Relaxed surfaces of Zn2As2O7 (C2/m)

Miller indices refer to the conventional cell with roughly a = 6.7 Å, b = 8.4 Å, c = 4.8 Å, beta = 104.5°. A slab's termination, or an adsorbate's site, needn't be the most stable one. Unless it was free, the lattice is the bulk crystal's, which may come from another functional.

A (110) slab (6 As, 21 O and 6 Zn atoms), relaxed in r2SCAN+rVV10 with the first 11 atoms held:
33
Lattice="4.7774 0 0 0.8219 5.2951 0 0 0 28.2962" pbc="T T F"
O 3.321 1.186 12.108
O 1.146 2.972 12.079
Zn 4.777 4.633 12.58
As 2.406 2.296 12.964
O 3.321 3.413 13.81
O 1.567 1.391 14.148
O 5.412 4.664 14.487
As 0.728 0.486 15.333
Zn 3.955 3.443 15.717
O 4.59 1.596 16.188
O 2.81 5.105 16.217
O 2.161 1.741 6.862
O 4.629 4.685 7.145
Zn 0.814 3.004 7.63
As 3.151 0.776 7.807
O 4.306 1.759 8.592
O 2.093 0.35 9.127
O 1.493 3.285 9.439
As 2.367 4.455 10.249
Zn 4.79 2.02 10.599
O 3.704 3.765 11.001
O 0.63 0.189 11.206
O 2.504 2.593 17.09
O 5.029 4.312 17.295
Zn 3.121 0.762 17.697
As 1.588 3.622 18.047
O 2.462 4.792 18.857
O 1.041 2.431 19.169
O 3.605 1.023 19.705
As 4.76 2.006 20.489
Zn 3.142 5.073 20.666
O 4.104 3.392 21.152
O 0.972 1.04 21.434

A (001) slab (12 As, 42 O and 12 Zn atoms), relaxed in r2SCAN+rVV10 with the first 26 atoms held:
66
Lattice="6.6369 0 0 0 8.4146 0 0 0 27.8256" pbc="T T F"
Zn 2.135 1.624 11.599
Zn 5.454 2.583 11.599
Zn 5.454 5.831 11.599
Zn 2.135 6.79 11.599
O 0.11 1.401 12.584
O 3.428 2.806 12.584
O 3.428 5.609 12.584
O 0.11 7.013 12.584
O 2.444 0 12.86
O 5.762 4.207 12.86
As 6.514 0 13.469
As 3.196 4.207 13.469
O 4.862 0 13.913
O 1.544 4.207 13.913
As 3.21 0 14.356
As 6.528 4.207 14.356
O 0.644 0 14.966
O 3.962 4.207 14.966
O 2.977 1.401 15.242
O 6.296 2.806 15.242
O 6.296 5.609 15.242
O 2.977 7.013 15.242
Zn 0.952 1.624 16.227
Zn 4.27 2.583 16.227
Zn 4.27 5.831 16.227
Zn 0.952 6.79 16.227
O 1.348 1.421 7.822
O 1.348 6.993 7.822
O 4.568 2.788 8.008
O 4.568 5.626 8.008
Zn 6.301 2.106 8.086
Zn 6.301 6.308 8.086
O 0.398 4.207 8.225
O 3.475 0 8.322
As 1.754 0 8.611
O 5.945 0 8.9
As 4.374 4.207 8.874
O 2.821 4.207 9.581
As 4.487 0 9.722
As 1.118 4.207 9.735
O 1.729 0 10.311
O 5.233 4.207 10.332
O 4.211 1.382 10.632
O 0.834 2.772 10.566
O 0.834 5.643 10.566
O 4.211 7.032 10.632
O 2.194 2.825 17.193
O 2.194 5.589 17.193
O 5.571 1.435 17.26
O 5.571 6.979 17.26
O 1.172 0 17.494
O 4.677 4.207 17.515
As 5.288 0 18.091
As 1.919 4.207 18.103
O 3.585 0 18.245
O 0.46 4.207 18.926
As 2.031 0 18.952
As 4.651 4.207 19.215
O 2.931 4.207 19.503
O 6.008 0 19.6
Zn 0.105 2.101 19.74
Zn 0.105 6.314 19.74
O 1.838 1.419 19.818
O 1.838 6.995 19.818
O 5.058 2.786 20.004
O 5.058 5.629 20.004
